Relaxed surfaces of MnFe2O4 (Imma)

Miller indices refer to the conventional cell with roughly a = 6.0 Å, b = 6.1 Å, c = 8.5 Å. A slab's termination, or an adsorbate's site, needn't be the most stable one. Unless it was free, the lattice is the bulk crystal's, which may come from another functional.

A (100) slab (16 Fe, 8 Mn and 32 O atoms, net moment 36 μB), relaxed in r2SCAN+U:
56
Lattice="5.9869 0 0 0 8.5275 0 0 0 26.3244" pbc="T T F"
O 4.497 8.365 7.227
Fe 4.496 6.541 7.331
O 4.496 4.423 7.47
Fe 4.496 1.056 8.557
O 3.015 2.302 8.735
O 5.977 2.302 8.736
Mn 3.086 4.197 8.702
Mn 5.906 4.197 8.702
O 3.034 6.131 8.742
O 5.958 6.13 8.743
Fe 1.502 7.224 9.018
O 1.502 4.178 9.899
Fe 1.503 2.1 9.969
O 1.503 0.189 10.131
O 4.496 8.382 10.114
O 4.496 4.365 10.237
Fe 4.496 6.388 10.178
Mn 3.021 0.052 11.632
Mn 5.971 0.052 11.632
O 0.112 2.186 11.638
O 2.892 2.186 11.638
Fe 1.502 5.304 11.577
Fe 4.496 3.231 11.721
O 3.08 6.405 11.66
O 5.912 6.405 11.66
O 1.502 0.142 13.085
Fe 1.502 2.166 13.078
O 1.502 4.203 13.096
O 4.496 4.406 13.184
Fe 4.496 6.429 13.191
O 4.496 8.467 13.174
Fe 1.502 7.494 14.548
O 0.086 2.141 14.61
O 2.918 2.141 14.609
Mn 0.027 4.315 14.637
Mn 2.977 4.315 14.637
O 3.106 6.45 14.631
O 5.886 6.45 14.631
Fe 4.496 1.04 14.693
O 1.502 0.101 16.033
Fe 1.502 2.124 16.092
O 4.496 4.453 16.139
O 1.502 4.118 16.156
Fe 4.496 6.364 16.3
O 4.496 8.442 16.37
Fe 4.496 2.96 17.251
O 0.04 1.867 17.527
O 2.964 1.866 17.526
O 0.021 6.565 17.534
O 2.984 6.565 17.533
Mn 0.092 8.461 17.568
Mn 2.912 8.46 17.567
Fe 1.503 5.32 17.712
O 1.503 0.159 18.8
Fe 1.503 2.278 18.938
O 1.503 4.101 19.042
